Relaxed point defects in Pt5In (Cmmm)

Each is one defect in a periodic cell, named by the atoms that it adds and removes. Nearby atoms may have rearranged, and its site needn't be the most stable one. Unless it was free, the lattice is the bulk crystal's, which may come from another functional.

One interstitial F atom (FIn12Pt60), relaxed in r2SCAN with the lattice free:
73
Lattice="-6.0702 6.0704 -7.8621 -6.0702 -6.0705 -7.862 -24.2809 0 -15.7241" pbc="T T T"
In -34.388 0.007 -29.3
Pt -32.329 0.007 -27.53
In -30.364 0.007 -25.568
Pt -28.318 -3.685 -23.59
Pt -28.318 0.007 -23.59
Pt -28.318 3.699 -23.591
Pt -26.324 -4.079 -21.683
Pt -26.324 4.092 -21.683
Pt -24.262 -1.985 -21.597
Pt -28.318 -1.92 -21.602
In -26.272 0.007 -21.613
In -22.248 0.007 -21.577
Pt -28.318 1.933 -21.602
Pt -24.262 1.999 -21.597
Pt -24.287 -3.99 -19.671
Pt -24.307 0.007 -19.651
Pt -20.189 0.007 -19.651
Pt -24.287 4.003 -19.671
Pt -26.279 -2.067 -19.648
Pt -22.248 -2.106 -19.646
Pt -26.279 2.081 -19.648
Pt -22.248 2.12 -19.646
In -22.248 0.007 -17.881
Pt -22.248 -4.137 -17.717
In -18.145 0.007 -17.741
Pt -22.248 4.151 -17.717
Pt -24.242 -1.978 -17.636
Pt -20.254 -1.978 -17.636
Pt -24.242 1.992 -17.636
Pt -20.254 1.992 -17.636
Pt -20.161 -4.081 -15.728
Pt -18.146 -2.151 -15.728
F -22.248 0.007 -15.728
Pt -19.862 0.007 -15.728
Pt -16.178 0.007 -15.728
Pt -12.493 0.007 -15.728
Pt -18.146 2.165 -15.728
Pt -20.161 4.095 -15.728
Pt -16.178 -1.995 -13.769
Pt -12.101 -1.978 -13.821
Pt -16.178 2.009 -13.769
Pt -12.101 1.992 -13.821
Pt -14.163 -4.072 -13.735
In -18.145 0.007 -13.716
In -14.21 0.007 -13.716
Pt -14.163 4.085 -13.735
Pt -12.146 -3.99 -11.786
Pt -14.139 -2.067 -11.809
Pt -10.107 -2.106 -11.811
Pt -16.178 0.007 -11.789
Pt -12.166 0.007 -11.806
Pt -14.139 2.081 -11.809
Pt -10.107 2.12 -11.811
Pt -12.146 4.003 -11.786
Pt -12.122 -1.985 -9.86
Pt -8.093 -1.985 -9.86
In -10.107 0.007 -9.88
Pt -12.122 1.999 -9.86
Pt -8.093 1.999 -9.86
Pt -10.107 -4.061 -9.825
In -14.131 0.007 -9.844
Pt -10.107 4.075 -9.825
Pt -8.139 -3.906 -7.866
Pt -10.107 -1.991 -7.866
Pt -6.124 -1.976 -7.866
Pt -12.094 0.007 -7.866
Pt -8.121 0.007 -7.866
Pt -10.107 2.005 -7.866
Pt -6.124 1.989 -7.866
Pt -8.139 3.919 -7.866
In -6.083 0.007 -5.889
Pt -4.037 0.007 -3.944
In -2.069 0.007 -2.017
